Relaxed structures from a DFT study of interstitial O in amorphous In-Ga-Zn oxide (In:Ga:Zn = 3:2:1)

They can include metastable forms and reference structures, such as a clean host or a free molecule. Learned potentials proposed many of the starting structures, and made any amorphous part.

A periodic cell (Ga24In36O103Zn12), relaxed in r2SCAN:
175
Lattice="12.9798 0 0 0 12.9798 0 0 0 12.9798" pbc="T T T"
O 2.363 3.32 0.073
O 3.627 11.21 0.131
O 1.838 6.683 0.16
O 4.5 5 0.317
In 8.076 3.322 0.549
In 8.214 7.59 0.543
Ga 10.012 1.092 0.554
O 0.488 9.2 0.555
In 10.927 5.058 0.711
O 8.172 1.131 0.794
In 4.562 2.956 0.786
O 4.275 8.566 0.857
O 8.905 5.449 1.106
Zn 4.037 12.964 1.087
O 10.181 2.85 1.241
Ga 0.934 3.757 1.165
O 12.015 6.836 1.221
O 11.163 12.8 1.16
In 9.899 10.86 1.313
Ga 5.717 5.796 1.539
In 0.237 0.405 1.555
Zn 2.858 7.478 1.61
Ga 4.616 10.167 1.654
O 0.826 11.404 1.839
O 9.366 8.713 1.866
O 2.424 0.473 2.111
O 0.101 2.38 2.081
O 6.722 4.139 2.054
O 5.352 11.858 2.068
O 5.416 1.497 2.185
In 7.079 0.157 2.324
O 1.525 4.892 2.542
O 4.257 6.331 2.642
O 6.939 6.811 2.649
In 0.054 9.473 2.621
O 8.413 11.566 2.611
O 3.952 3.479 2.777
O 11.458 4.799 2.891
O 11.175 10.452 2.886
O 1.532 7.871 2.991
O 3.2 10.385 2.953
In 11.298 2.757 3.149
In 0.025 6.281 3.054
O 5.809 9.56 3.161
In 8.213 5.201 3.253
Ga 3.185 5.005 3.392
Ga 1.83 11.845 3.441
In 3.411 1.627 3.53
Ga 10.078 8.175 3.523
Zn 6.159 2.844 3.578
O 0.175 0.073 3.813
O 10.469 0.879 3.842
O 11.906 7.996 3.874
In 5.586 7.649 3.974
In 7.625 10.241 4.019
O 7.496 1.314 4.168
In 4.671 11.335 4.195
O 9.5 6.505 4.267
In 11.374 11.95 4.256
O 9.363 3.593 4.361
O 0.889 10.456 4.36
In 2.439 9.052 4.65
O 3.103 12.738 4.584
Ga 9.162 1.73 4.783
Zn 10.906 5.197 4.849
O 9.153 9.154 4.806
O 6.705 4.339 4.88
O 3.833 7.553 4.944
O 6.525 11.795 4.903
O 4.901 1.895 5.044
O 1.962 2.335 5.044
Ga 0.425 1.358 5.093
O 3.185 4.834 5.238
O 12.892 5.63 5.196
O 12.19 2.724 5.263
Zn 12.631 7.565 5.734
O 6.545 8.417 5.695
O 3.894 10.25 5.788
In 6.449 0.545 6.047
In 1.187 4.136 6.036
Zn 8.419 7.785 6.069
In 5.073 3.743 6.2
O 1.439 8.026 6.247
O 11.072 11.407 6.193
Zn 3.301 1.195 6.29
In 8.3 4.106 6.399
O 0.685 0.125 6.528
O 9.455 1.843 6.609
In 3.354 6.579 6.657
O 10.438 4.723 6.771
O 11.044 7.728 6.84
O 7.967 6.121 6.939
O 6.753 2.398 6.967
Ga 5.718 8.663 7.317
Ga 4.208 11.181 7.317
O 4.649 12.971 7.263
O 1.748 0.645 7.393
In 11.289 2.868 7.401
O 7.898 12.492 7.377
O 3.782 2.745 7.502
O 5.085 5.368 7.588
Zn 1.486 9.296 7.64
In 10.626 9.691 7.589
O 2.03 5.355 7.667
O 8.557 9.345 7.674
O 0.391 3.061 7.786
In 12.243 12.123 7.823
Ga 10.807 6.213 7.865
O 4.005 8.172 7.852
O 5.829 10.435 7.894
Ga 9.507 0.299 7.987
O 12.739 10.115 8.184
Ga 7.615 10.893 8.232
O 11.316 0.959 8.294
Ga 6.726 5.91 8.349
O 2.719 10.684 8.29
O 7.914 4.023 8.555
O 6.533 7.76 8.712
O 10.192 11.613 8.744
Ga 7.209 2.32 8.767
Zn 4.279 1.085 8.945
Ga 0.912 1.669 8.91
In 3.043 4.011 8.973
O 12.165 5.742 8.98
Zn 0.955 6.361 9.037
O 9.631 6.644 9.242
O 1.501 8.16 9.33
O 8.655 1.275 9.352
O 10.713 3.415 9.548
O 0.611 12.745 9.46
O 2.61 1.961 9.676
In 8.283 8.319 9.688
Ga 2.13 11.696 9.689
O 5.864 1.712 9.783
O 10.667 9.01 9.765
In 3.495 8.473 9.859
O 7.885 10.426 10.065
In 9.052 4.858 10.229
O 7.147 5.799 10.227
In 12.832 9.465 10.255
O 3.658 12.498 10.283
O 1.453 4.923 10.363
Ga 9.794 2.115 10.514
Zn 10.09 10.825 10.63
O 0.166 2.129 10.651
O 4.099 4.239 10.68
In 12.411 4.261 10.684
Ga 10.703 7.291 10.833
O 1.724 10.368 10.912
O 4.776 9.649 10.974
In 12.341 0.134 11.202
O 4.229 7.041 11.229
O 12.455 7.683 11.307
O 11.939 11.099 11.291
O 8.799 3.273 11.547
In 5.786 5.045 11.518
O 10.716 5.491 11.513
Ga 4.549 11.408 11.478
Zn 5.969 1.242 11.637
O 9.084 7.834 11.621
O 10.539 0.998 11.723
In 2.239 1.71 11.711
In 2.805 5.358 11.942
Ga 7.422 10.788 11.871
O 6.189 12.185 11.858
Ga 5.283 8.241 12.301
O 6.263 3.082 12.438
O 9.156 11.11 12.394
O 1.031 0.109 12.515
O 4.133 1.231 12.551
O 6.821 9.288 12.774
O 12.698 4.276 12.871
O 6.398 6.67 12.943
In 1.528 10.895 12.919
Ga 0.203 7.482 12.97

A periodic cell (Ga24In36O103Zn12), relaxed in HSE06:
175
Lattice="12.9798 0 0 0 12.9798 0 0 0 12.9798" pbc="T T T"
O 2.349 3.327 0.064
O 1.847 6.713 0.125
O 3.619 11.219 0.142
O 4.503 4.995 0.323
Ga 10.014 1.104 0.543
In 8.078 3.329 0.543
In 8.23 7.585 0.507
O 0.482 9.216 0.567
In 10.93 5.058 0.711
O 8.176 1.142 0.791
In 4.569 2.959 0.793
O 4.281 8.583 0.871
O 8.912 5.451 1.104
Zn 4.03 12.97 1.102
O 10.174 2.853 1.24
Ga 0.919 3.752 1.163
O 12.034 6.819 1.207
O 11.158 12.813 1.155
In 9.893 10.87 1.31
In 0.229 0.402 1.563
Ga 5.718 5.789 1.559
Zn 2.856 7.474 1.608
Ga 4.603 10.178 1.676
O 9.372 8.703 1.836
O 0.831 11.415 1.84
O 2.422 0.48 2.131
O 0.09 2.371 2.073
O 6.737 4.131 2.06
O 5.352 11.859 2.086
O 5.417 1.5 2.184
In 7.074 0.169 2.302
O 1.523 4.903 2.52
O 4.243 6.323 2.642
In 0.046 9.482 2.625
O 8.387 11.568 2.578
O 6.912 6.779 2.703
O 3.935 3.468 2.769
O 11.486 4.786 2.874
O 11.176 10.482 2.872
In 0.027 6.285 3.043
O 1.518 7.882 2.987
O 3.2 10.396 2.97
In 11.293 2.752 3.14
O 5.801 9.558 3.181
In 8.214 5.193 3.253
Ga 3.176 4.996 3.386
Ga 1.833 11.854 3.444
In 3.408 1.632 3.542
Ga 10.058 8.152 3.499
Zn 6.173 2.829 3.588
O 0.177 0.077 3.824
O 10.477 0.875 3.858
O 11.89 7.999 3.85
In 5.568 7.655 3.99
In 7.614 10.264 3.985
O 7.5 1.288 4.165
O 9.516 6.482 4.237
In 4.663 11.334 4.214
O 9.374 3.586 4.332
O 0.891 10.458 4.345
In 11.391 11.952 4.26
O 3.11 12.743 4.582
In 2.424 9.053 4.658
Ga 9.16 1.735 4.772
Zn 10.919 5.182 4.833
O 9.096 9.128 4.755
O 6.735 4.296 4.906
O 3.812 7.555 4.942
O 6.513 11.777 4.922
O 4.898 1.898 5.048
O 1.959 2.343 5.049
Ga 0.424 1.368 5.096
O 3.18 4.835 5.233
O 12.909 5.63 5.183
O 12.183 2.722 5.255
Zn 12.63 7.569 5.714
O 6.509 8.361 5.729
O 3.87 10.257 5.793
In 6.445 0.536 6.046
In 1.202 4.15 6.039
Zn 8.392 7.79 6.07
In 5.097 3.725 6.22
O 11.114 11.373 6.183
Zn 3.305 1.2 6.299
O 1.429 8.049 6.254
In 8.324 4.093 6.405
O 0.683 0.156 6.546
O 9.43 1.887 6.596
In 3.385 6.568 6.653
O 10.46 4.723 6.767
O 7.999 6.105 6.942
O 11.06 7.735 6.851
O 6.733 2.366 6.984
Ga 4.206 11.171 7.325
O 4.647 12.96 7.265
O 1.733 0.653 7.386
In 11.296 2.869 7.383
Ga 5.728 8.645 7.356
O 7.903 12.495 7.37
O 3.785 2.755 7.517
O 5.121 5.378 7.55
In 10.641 9.691 7.595
O 2.056 5.361 7.672
Zn 1.483 9.291 7.672
O 8.572 9.359 7.656
O 0.394 3.064 7.774
In 12.241 12.124 7.818
Ga 10.814 6.213 7.863
O 4.022 8.14 7.881
O 5.833 10.426 7.893
Ga 9.503 0.306 7.985
O 11.302 0.958 8.231
O 12.736 10.125 8.214
Ga 7.619 10.893 8.217
Ga 6.753 5.902 8.344
O 2.719 10.692 8.301
O 7.935 4.001 8.541
O 6.58 7.75 8.728
O 10.196 11.62 8.723
Ga 7.216 2.31 8.769
Ga 0.918 1.676 8.909
Zn 4.286 1.084 8.952
In 3.027 4.004 8.985
O 12.164 5.765 8.997
Zn 0.964 6.36 9.044
O 9.633 6.63 9.238
O 8.665 1.276 9.354
O 1.516 8.163 9.363
O 10.724 3.411 9.548
O 0.604 12.757 9.452
O 2.608 1.966 9.69
In 8.328 8.339 9.669
Ga 2.119 11.699 9.694
O 5.874 1.706 9.789
O 10.647 9.01 9.755
In 3.507 8.434 9.874
O 7.89 10.432 10.049
In 9.054 4.851 10.222
O 7.137 5.737 10.218
In 12.816 9.488 10.271
O 3.643 12.496 10.296
O 1.447 4.917 10.371
Ga 9.799 2.121 10.514
O 0.165 2.129 10.641
Zn 10.079 10.843 10.618
O 4.092 4.278 10.669
In 12.408 4.26 10.686
Ga 10.709 7.275 10.821
O 1.681 10.404 10.932
O 4.736 9.644 10.99
In 12.353 0.143 11.204
O 4.252 7.037 11.249
O 12.435 7.722 11.319
O 11.917 11.126 11.267
O 8.807 3.277 11.545
In 5.774 5.058 11.53
O 10.719 5.485 11.508
Ga 4.534 11.404 11.485
Zn 5.957 1.248 11.641
O 9.086 7.813 11.597
O 10.553 1.008 11.716
In 2.235 1.714 11.72
Ga 7.419 10.783 11.857
O 6.179 12.168 11.855
In 2.798 5.344 11.954
Ga 5.282 8.245 12.319
O 6.263 3.097 12.446
O 9.146 11.098 12.397
O 1.024 0.128 12.524
O 4.124 1.247 12.566
O 6.834 9.268 12.737
O 12.684 4.26 12.867
In 1.532 10.903 12.935
O 6.404 6.666 12.974
Ga 0.207 7.503 12.969

A periodic cell (Ga24In36O103Zn12, charge -1, net moment 1 μB), relaxed in r2SCAN:
175
Lattice="12.9798 0 0 0 12.9798 0 0 0 12.9798" pbc="T T T"
O 2.388 3.317 0.013
Ga 0.246 7.568 0.009
O 1.911 6.819 0.072
In 1.601 10.931 0.062
O 3.676 11.225 0.203
O 4.516 4.993 0.33
In 8.117 3.29 0.507
In 8.282 7.576 0.51
Ga 10.092 1.099 0.562
O 0.436 9.301 0.629
In 10.986 5.072 0.655
O 8.242 1.098 0.792
In 4.556 2.936 0.781
O 4.317 8.577 0.849
Zn 4.07 0.033 1.136
O 10.204 2.917 1.127
Ga 0.962 3.706 1.132
O 8.976 5.499 1.057
O 11.256 12.785 1.108
O 12.1 6.819 1.211
In 9.905 10.833 1.331
Ga 5.773 5.77 1.54
In 0.302 0.446 1.588
Zn 2.901 7.497 1.601
Ga 4.689 10.141 1.714
O 9.444 8.697 1.85
O 2.458 0.853 1.875
O 6.811 4.149 2.028
O 0.944 11.482 1.999
O 5.495 1.519 2.148
O 0.033 2.412 2.065
O 5.364 11.883 2.119
In 7.142 0.178 2.373
O 1.592 4.904 2.441
O 4.312 6.37 2.624
O 7.011 6.786 2.637
In 0.04 9.471 2.706
O 8.491 11.584 2.731
O 4.063 3.518 2.807
O 11.438 4.856 2.893
O 11.197 10.514 2.915
O 1.562 7.842 2.989
O 3.249 10.272 2.981
In 11.229 2.829 3.135
In 0.071 6.243 3.057
O 5.909 9.558 3.138
In 8.342 5.205 3.172
Ga 3.227 5.04 3.343
O 10.277 1.014 3.462
In 3.288 1.716 3.53
Zn 6.158 2.857 3.548
Ga 10.097 8.2 3.546
Ga 1.569 11.804 3.746
In 5.689 7.655 3.949
O 11.931 7.972 3.874
O 0.04 0.028 3.999
O 7.454 1.324 4.235
In 7.613 10.289 4.175
In 4.579 11.406 4.174
In 10.981 12.117 4.185
O 9.329 3.638 4.307
O 9.505 6.55 4.313
O 0.888 10.293 4.513
O 2.942 12.767 4.508
In 2.539 8.982 4.627
Ga 9.189 1.589 4.84
O 1.774 2.447 4.848
O 9.213 9.201 4.835
O 6.579 4.269 4.902
Zn 10.924 5.206 4.883
O 3.987 7.572 4.991
O 6.412 11.799 4.951
O 4.738 1.78 5.067
Ga 0.341 1.38 5.231
O 3.205 4.925 5.185
O 12.963 5.57 5.194
O 11.926 2.549 5.285
Zn 12.714 7.519 5.722
O 6.627 8.508 5.66
O 3.822 10.34 5.793
O 9.664 12.725 5.762
In 6.338 0.562 6.059
In 1.365 4.132 6.132
Zn 8.461 7.75 6.062
O 11.418 11.189 6.091
In 4.947 3.673 6.157
Zn 3.055 1.098 6.332
In 8.257 4.093 6.322
O 1.524 7.99 6.252
O 9.258 2.169 6.617
In 3.395 6.599 6.665
O 1.045 0.596 6.815
O 10.479 4.779 6.784
O 11.145 7.742 6.841
O 7.846 6.082 6.866
O 6.473 2.372 7.058
O 3.22 2.932 7.164
Ga 5.834 8.67 7.317
O 4.408 12.969 7.322
In 11.223 2.837 7.378
Ga 4.258 11.116 7.368
O 7.603 12.616 7.528
Zn 1.527 9.273 7.641
In 10.649 9.683 7.59
In 12.582 12.199 7.567
Ga 9.46 0.202 7.69
O 4.996 5.213 7.712
O 2.061 5.449 7.727
O 8.547 9.234 7.676
O 0.332 3.118 7.797
O 4.078 8.206 7.811
Ga 10.878 6.232 7.863
O 5.9 10.427 7.922
O 11.286 0.786 8.045
O 12.811 10.195 8.16
Ga 7.774 10.925 8.276
Ga 6.706 5.788 8.351
O 2.778 10.625 8.379
O 7.86 4.001 8.525
O 9.777 11.471 8.555
Ga 7.244 2.235 8.728
O 6.501 7.66 8.705
Ga 0.983 1.704 8.796
In 3.165 4.051 8.938
Zn 4.367 0.871 9.091
O 12.17 5.877 9.103
Zn 1.002 6.394 9.103
O 8.754 1.252 9.215
O 9.624 6.606 9.188
O 0.774 12.804 9.348
O 1.56 8.2 9.366
O 10.766 3.362 9.518
O 2.705 1.924 9.556
In 8.248 8.223 9.675
O 10.739 8.977 9.7
O 5.915 1.658 9.817
In 3.595 8.428 9.823
Ga 2.163 11.64 9.763
O 7.887 10.318 10.117
In 9.073 4.808 10.171
O 7.181 5.777 10.238
In 12.832 9.501 10.236
O 1.497 4.908 10.358
O 3.675 12.449 10.385
Ga 9.796 2.056 10.462
Zn 10.01 10.801 10.528
O 0.263 2.115 10.582
O 4.121 4.187 10.707
In 12.454 4.235 10.652
Ga 10.763 7.249 10.758
O 4.786 9.625 11.017
O 1.646 10.415 11.02
O 11.841 11.204 11.01
In 12.404 0.165 11.134
O 4.304 6.999 11.206
O 12.458 7.758 11.349
O 8.765 3.214 11.461
In 5.808 5.032 11.525
O 10.739 5.454 11.468
O 9.144 7.809 11.577
Ga 4.603 11.374 11.562
O 10.609 1.033 11.708
Zn 6.042 1.231 11.678
In 2.307 1.681 11.652
Ga 7.463 10.74 11.904
O 6.245 12.15 11.896
In 2.814 5.345 11.957
Ga 5.323 8.206 12.317
O 9.193 11.083 12.41
O 1.049 0.085 12.499
O 4.189 1.219 12.51
O 6.283 3.08 12.452
O 12.755 4.273 12.827
O 6.865 9.246 12.803
O 6.439 6.647 12.944

A periodic cell (Ga24In36O103Zn12, charge -1, net moment 1 μB), relaxed in HSE06:
175
Lattice="12.9798 0 0 0 12.9798 0 0 0 12.9798" pbc="T T T"
O 2.379 3.325 0.006
Ga 0.244 7.573 0.013
O 1.904 6.812 0.065
In 1.586 10.935 0.061
O 3.653 11.232 0.207
O 4.517 4.991 0.329
Ga 10.092 1.117 0.533
In 8.114 3.293 0.497
In 8.297 7.578 0.472
O 0.441 9.299 0.643
In 10.984 5.064 0.657
O 8.246 1.117 0.782
In 4.555 2.944 0.771
O 4.313 8.596 0.871
Zn 4.052 0.043 1.134
O 10.198 2.916 1.14
Ga 0.958 3.719 1.128
O 8.981 5.507 1.057
O 11.249 12.82 1.11
O 12.109 6.795 1.202
In 9.891 10.852 1.341
In 0.298 0.446 1.58
Ga 5.769 5.771 1.555
Zn 2.892 7.489 1.603
Ga 4.649 10.162 1.736
O 9.449 8.691 1.82
O 2.448 0.832 1.912
O 6.822 4.149 2.027
O 0.926 11.491 1.978
O 5.483 1.523 2.112
O 0.053 2.405 2.052
O 5.338 11.888 2.138
In 7.112 0.185 2.319
O 1.588 4.906 2.443
O 4.295 6.36 2.622
O 6.975 6.768 2.688
In 0.017 9.484 2.708
O 8.414 11.575 2.656
O 4.054 3.51 2.799
O 11.471 4.829 2.885
O 11.187 10.559 2.912
O 1.544 7.853 2.988
O 3.222 10.311 3.005
In 11.275 2.809 3.122
In 0.071 6.251 3.05
In 8.334 5.213 3.158
O 5.87 9.568 3.171
Ga 3.223 5.031 3.348
O 10.319 1.01 3.549
In 3.294 1.714 3.537
Zn 6.14 2.856 3.545
Ga 10.071 8.171 3.519
Ga 1.614 11.797 3.705
O 11.91 7.98 3.851
O 0.074 0.033 4.012
In 5.662 7.667 3.971
In 7.604 10.317 4.13
O 7.441 1.305 4.188
In 4.582 11.397 4.202
In 11.059 12.112 4.248
O 9.323 3.643 4.276
O 9.527 6.517 4.274
O 0.887 10.307 4.476
O 2.961 12.767 4.51
In 2.51 8.989 4.64
Ga 9.138 1.73 4.743
O 9.14 9.163 4.773
O 1.81 2.442 4.88
O 6.605 4.239 4.929
Zn 10.946 5.2 4.869
O 3.941 7.566 4.976
O 6.411 11.788 4.969
O 4.758 1.791 5.056
Ga 0.37 1.382 5.243
O 3.208 4.918 5.189
O 12.976 5.586 5.184
O 11.98 2.583 5.273
Zn 12.704 7.537 5.711
O 6.578 8.459 5.698
O 3.81 10.333 5.803
O 9.673 12.518 5.811
In 6.349 0.558 6.051
In 1.369 4.145 6.125
Zn 8.428 7.778 6.077
O 11.448 11.169 6.134
In 4.97 3.668 6.174
Zn 3.071 1.107 6.333
In 8.27 4.099 6.344
O 1.51 8.012 6.267
O 9.274 2.128 6.548
In 3.411 6.597 6.665
O 1.049 0.6 6.834
O 10.492 4.766 6.777
O 7.878 6.08 6.882
O 11.148 7.75 6.856
O 6.482 2.351 7.056
O 3.264 2.932 7.188
O 4.412 12.963 7.32
In 11.234 2.826 7.351
Ga 5.837 8.665 7.362
Ga 4.258 11.113 7.373
O 7.609 12.626 7.524
In 10.67 9.706 7.598
In 12.596 12.19 7.566
Ga 9.473 0.188 7.681
O 5.023 5.233 7.684
O 2.077 5.448 7.722
Zn 1.523 9.263 7.685
O 8.569 9.261 7.66
O 0.343 3.115 7.778
O 4.095 8.171 7.85
Ga 10.877 6.229 7.858
O 5.901 10.428 7.926
O 11.294 0.785 7.997
O 12.822 10.204 8.22
Ga 7.78 10.938 8.274
Ga 6.719 5.8 8.352
O 2.783 10.628 8.387
O 7.89 3.973 8.509
O 9.771 11.477 8.583
Ga 7.255 2.217 8.72
O 6.554 7.667 8.73
Ga 0.982 1.701 8.788
In 3.148 4.046 8.942
Zn 4.365 0.866 9.093
O 12.162 5.897 9.114
Zn 1.003 6.388 9.102
O 8.779 1.26 9.194
O 9.625 6.59 9.187
O 1.576 8.189 9.403
O 0.771 12.807 9.35
O 10.78 3.362 9.504
O 2.696 1.927 9.565
In 8.31 8.26 9.651
O 10.717 8.978 9.699
O 5.928 1.641 9.808
In 3.597 8.406 9.847
Ga 2.156 11.637 9.764
O 7.879 10.324 10.112
In 9.07 4.801 10.165
O 7.165 5.71 10.227
In 12.811 9.517 10.261
Ga 9.808 2.064 10.445
O 1.486 4.902 10.364
O 3.668 12.441 10.386
Zn 10.008 10.826 10.538
O 0.259 2.114 10.571
O 4.113 4.228 10.689
In 12.448 4.234 10.652
Ga 10.773 7.227 10.746
O 4.753 9.621 11.039
O 1.617 10.437 11.03
O 11.837 11.218 11.033
In 12.413 0.169 11.134
O 4.312 7.004 11.234
O 12.44 7.783 11.363
O 8.787 3.215 11.462
In 5.795 5.045 11.535
O 10.741 5.441 11.465
In 2.29 1.696 11.648
O 9.148 7.783 11.554
Ga 4.587 11.371 11.569
O 10.62 1.039 11.688
Zn 6.02 1.24 11.671
Ga 7.456 10.737 11.898
O 6.229 12.136 11.909
In 2.81 5.345 11.955
Ga 5.319 8.214 12.342
O 6.283 3.095 12.449
O 9.181 11.077 12.421
O 1.044 0.106 12.499
O 4.167 1.239 12.506
O 12.738 4.253 12.826
O 6.876 9.228 12.778
O 6.442 6.647 12.97

A periodic cell (Ga24In36O103Zn12, charge -1, net moment 1 μB), relaxed in HSE06:
175
Lattice="12.9798 0 0 0 12.9798 0 0 0 12.9798" pbc="T T T"
O 2.378 3.326 0.02
Ga 0.257 7.579 0.013
O 1.916 6.816 0.065
In 1.595 10.947 0.067
O 3.662 11.24 0.216
O 4.524 4.991 0.336
In 8.112 3.278 0.49
In 8.303 7.584 0.459
Ga 10.099 1.119 0.552
O 0.458 9.306 0.642
In 10.991 5.082 0.653
O 8.25 1.104 0.784
In 4.565 2.946 0.79
O 4.314 8.603 0.867
O 8.996 5.544 1.048
O 10.184 2.936 1.121
Ga 0.95 3.712 1.142
O 11.259 12.807 1.094
Zn 4.058 0.049 1.154
O 12.119 6.812 1.205
In 9.882 10.841 1.328
In 0.298 0.462 1.594
Ga 5.784 5.766 1.56
Zn 2.901 7.49 1.604
Ga 4.653 10.164 1.743
O 9.441 8.702 1.821
O 2.451 0.862 1.908
O 6.847 4.153 2.023
O 0.932 11.5 1.983
O 5.514 1.536 2.136
O 0.008 2.419 2.059
O 5.343 11.895 2.153
In 7.134 0.194 2.35
O 1.588 4.908 2.446
O 4.302 6.359 2.624
O 6.986 6.759 2.693
In 0.028 9.479 2.701
O 8.435 11.577 2.677
O 4.055 3.51 2.808
O 11.45 4.856 2.878
O 11.188 10.544 2.896
O 1.551 7.851 2.99
O 3.222 10.305 3.008
In 11.206 2.84 3.139
In 8.385 5.23 3.131
In 0.069 6.25 3.053
O 5.873 9.555 3.157
O 10.276 1.022 3.445
Ga 3.224 5.032 3.35
Ga 10.083 8.21 3.524
In 3.278 1.727 3.553
Zn 6.182 2.855 3.552
Ga 1.587 11.797 3.72
O 11.919 7.988 3.853
O 0.053 0.035 3.987
In 5.663 7.654 3.964
In 7.588 10.304 4.13
O 7.463 1.291 4.236
In 4.564 11.411 4.204
In 11.028 12.144 4.163
O 9.33 3.691 4.294
O 9.516 6.568 4.298
O 0.873 10.301 4.486
O 2.936 12.768 4.508
In 2.514 8.987 4.637
O 9.159 9.203 4.786
Ga 9.197 1.502 4.861
O 1.768 2.456 4.861
O 6.555 4.219 4.94
Zn 10.917 5.207 4.876
O 3.951 7.571 4.984
O 6.394 11.771 4.977
O 4.725 1.756 5.079
Ga 0.343 1.379 5.231
O 3.2 4.92 5.192
O 12.971 5.575 5.182
O 11.917 2.532 5.275
Zn 12.714 7.521 5.706
O 6.595 8.459 5.68
O 9.732 12.733 5.741
O 3.793 10.341 5.805
Zn 8.44 7.741 6.033
In 6.34 0.543 6.057
In 1.371 4.138 6.133
O 11.444 11.181 6.085
In 4.949 3.639 6.181
Zn 3.053 1.077 6.343
In 8.265 4.086 6.287
O 1.516 8.008 6.265
O 9.259 2.185 6.592
In 3.401 6.593 6.662
O 1.034 0.574 6.797
O 10.515 4.78 6.79
O 7.861 6.057 6.855
O 11.163 7.747 6.854
O 6.448 2.321 7.079
O 3.224 2.924 7.185
Ga 5.842 8.643 7.343
O 4.405 12.947 7.339
In 11.22 2.83 7.361
Ga 4.261 11.098 7.38
O 7.632 12.588 7.499
In 10.662 9.662 7.625
In 12.588 12.215 7.598
Ga 9.475 0.18 7.67
O 5.002 5.202 7.706
O 2.069 5.45 7.73
O 8.564 9.226 7.669
Zn 1.531 9.271 7.672
O 0.332 3.101 7.777
O 4.092 8.17 7.838
Ga 10.887 6.231 7.865
O 5.904 10.405 7.921
O 11.286 0.787 8.032
O 12.811 10.216 8.171
Ga 6.723 5.76 8.342
Ga 7.783 10.907 8.257
O 2.788 10.621 8.404
O 7.868 3.984 8.501
O 9.802 11.454 8.533
Ga 7.256 2.224 8.724
O 6.537 7.634 8.711
Ga 0.988 1.732 8.826
In 3.175 4.06 8.938
Zn 4.372 0.87 9.1
O 12.156 5.931 9.148
Zn 1.008 6.393 9.117
O 8.771 1.245 9.194
O 9.62 6.59 9.179
O 1.572 8.204 9.396
O 0.788 12.829 9.353
O 10.778 3.364 9.513
O 2.708 1.942 9.583
In 8.273 8.222 9.659
O 10.754 8.969 9.698
O 5.933 1.642 9.819
In 3.604 8.409 9.838
Ga 2.165 11.65 9.77
O 7.903 10.316 10.099
In 9.071 4.797 10.159
O 7.174 5.724 10.234
In 12.828 9.517 10.25
Ga 9.803 2.056 10.445
O 1.488 4.905 10.369
O 3.671 12.453 10.401
Zn 10.012 10.805 10.524
O 0.261 2.125 10.593
O 4.118 4.23 10.699
In 12.448 4.24 10.667
Ga 10.79 7.222 10.731
O 4.753 9.627 11.035
O 1.613 10.454 11.033
O 11.84 11.232 10.979
In 12.412 0.178 11.15
O 4.314 7.009 11.229
O 8.769 3.208 11.447
O 12.449 7.792 11.37
In 5.801 5.05 11.539
O 10.739 5.443 11.466
O 9.16 7.791 11.542
Ga 4.592 11.374 11.576
O 10.62 1.048 11.699
Zn 6.027 1.24 11.68
In 2.305 1.697 11.667
Ga 7.463 10.735 11.883
O 6.238 12.133 11.901
In 2.81 5.336 11.965
Ga 5.318 8.214 12.341
O 9.188 11.068 12.406
O 1.048 0.112 12.508
O 4.18 1.239 12.527
O 6.281 3.096 12.454
O 12.746 4.27 12.832
O 6.883 9.226 12.759
O 6.444 6.652 12.972
